Relaxed structures: R-3m RbHoSe2(10-14) on P21/c ZrO2(110)

3 cells of RbHoSe2(10-14) on 3 of ZrO2(110), with [20-2-1] along [1-1-1]; the film is strained by +4.3% and −4.0% in the plane and −0.1% along its normal. The learned potential PET-MAD placed the film on the substrate, for up to three pairs of terminations. DFT then relaxed up to 6 Å on each side of the interface, with the rest of the substrate held and the rest of the film rigid, and the same atoms of each slab alone.

The strained slab of R-3m RbHoSe2(10-14) alone (18 Ho, 18 Rb and 36 Se atoms), relaxed in r2SCAN+rVV10:
72
Lattice="-6.1488 7.2795 0 -9.8057 -7.2795 0 0 0 30.24" pbc="T T F"
Rb -10.416 -5.303 7.152
Rb -7.148 -2.877 7.151
Se -10.721 -1.956 7.199
Rb -3.881 -0.451 7.159
Se -7.452 0.47 7.203
Se -4.184 2.897 7.201
Se -13.075 1.095 7.611
Se -9.806 3.521 7.61
Se -6.538 5.948 7.611
Ho -13.472 -1.706 7.689
Ho -10.204 0.721 7.69
Ho -6.935 3.147 7.69
Se -13.553 -1.632 10.417
Se -10.285 0.794 10.418
Se -7.016 3.221 10.418
Rb -9.998 -2.51 10.467
Rb -6.736 -0.081 10.474
Ho -13.16 1.179 10.488
Rb -3.464 2.345 10.471
Ho -9.891 3.606 10.488
Ho -6.622 6.032 10.488
Se -9.842 -5.767 10.671
Se -6.574 -3.34 10.67
Se -3.306 -0.913 10.671
Se -13.105 1.133 13.375
Se -9.836 3.559 13.375
Se -6.568 5.986 13.375
Ho -9.835 -5.795 13.583
Ho -6.566 -3.369 13.583
Rb -12.912 -2.157 13.583
Ho -3.297 -0.942 13.583
Rb -9.643 0.269 13.583
Rb -6.375 2.696 13.583
Se -9.449 -3.02 13.791
Se -6.181 -0.593 13.791
Se -2.912 1.833 13.791
Se -9.843 -5.878 16.458
Se -6.574 -3.451 16.458
Se -3.305 -1.025 16.458
Ho -9.452 -3.1 16.667
Ho -6.184 -0.673 16.667
Rb -12.53 0.538 16.667
Ho -2.915 1.753 16.667
Rb -9.261 2.965 16.667
Rb -5.993 5.391 16.667
Se -12.336 -2.751 16.875
Se -9.067 -0.324 16.875
Se -5.798 2.102 16.875
Se -9.44 -3.127 19.602
Se -6.172 -0.7 19.602
Se -2.903 1.726 19.602
Rb -9.282 -6.372 19.805
Rb -6.014 -3.946 19.805
Ho -12.28 -2.784 19.79
Rb -2.745 -1.519 19.805
Ho -9.012 -0.358 19.79
Ho -5.743 2.069 19.79
Se -11.9 0.039 19.853
Se -8.632 2.466 19.853
Se -5.363 4.892 19.853
Ho -11.977 0.112 22.617
Ho -8.709 2.538 22.617
Ho -5.44 4.965 22.617
Se -12.363 -2.702 22.682
Se -9.094 -0.276 22.682
Se -5.826 2.151 22.682
Rb -8.874 -3.575 23.118
Rb -5.606 -1.149 23.118
Se -14.746 0.373 23.093
Rb -2.337 1.278 23.118
Se -11.477 2.8 23.093
Se -8.209 5.226 23.093
